Relaxed crystal structures

Ba2GeP2 (P21/c), relaxed in r2SCAN:
{"group": "P2_1/c", "cell": {"a": 8.619, "b": 9.596, "c": 7.542, "beta": 106.11}, "sites": [["Ba", "4e", 0.0081, 0.1412, 0.261], ["Ba", "4e", 0.4797, 0.6634, 0.0998], ["Ge", "4e", 0.3576, 0.0297, 0.9737], ["P", "4e", 0.2376, 0.5979, 0.6567], ["P", "4e", 0.2449, 0.0957, 0.674]]}

AgPS (Pnma), relaxed in r2SCAN:
{"group": "Pnma", "cell": {"a": 11.992, "b": 3.541, "c": 5.878}, "sites": [["Ag", "4c", 0.1468, 0.25, 0.0913], ["P", "4c", 0.0013, 0.25, 0.3739], ["S", "4c", 0.3428, 0.25, 0.2666]]}

AgPS (Pbcn), relaxed in r2SCAN:
{"group": "Pbcn", "cell": {"a": 12.321, "b": 6.653, "c": 6.099}, "sites": [["Ag", "8d", 0.1457, 0.3744, 0.5767], ["P", "8d", 0.0001, 0.1574, 0.0622], ["S", "8d", 0.1568, 0.2521, -0.0139]]}

MgP2 (P43212), relaxed in r2SCAN:
{"group": "P4_32_12", "cell": {"a": 5.31, "c": 19.637}, "sites": [["Mg", "8b", 0.1255, 0.3534, 0.199], ["P", "8b", 0.019, 0.0224, 0.6271], ["P", "8b", 0.1962, 0.7198, 0.436]]}

Li4Sr3P4 (Immm), relaxed in r2SCAN:
{"group": "Immm", "cell": {"a": 4.406, "b": 6.802, "c": 14.655}, "sites": [["Li", "8l", 0, 0.3046, 0.323], ["Sr", "2a", 0, 0, 0], ["Sr", "4j", 0.5, 0, 0.3695], ["P", "4h", 0, 0.1671, 0.5], ["P", "4i", 0, 0, 0.2117]]}

CdIn4P4Se (R3m), relaxed in r2SCAN:
{"group": "R3m", "cell": {"a": 4.195, "c": 51.816}, "sites": [["Cd", "3a", 0, 0, 0], ["In", "3a", 0, 0, 0.1957], ["In", "3a", 0, 0, 0.3977], ["In", "3a", 0, 0, 0.5944], ["In", "3a", 0, 0, 0.7967], ["P", "3a", 0, 0, 0.0484], ["P", "3a", 0, 0, 0.2455], ["P", "3a", 0, 0, 0.4475], ["P", "3a", 0, 0, 0.8464], ["Se", "3a", 0, 0, 0.645]]}
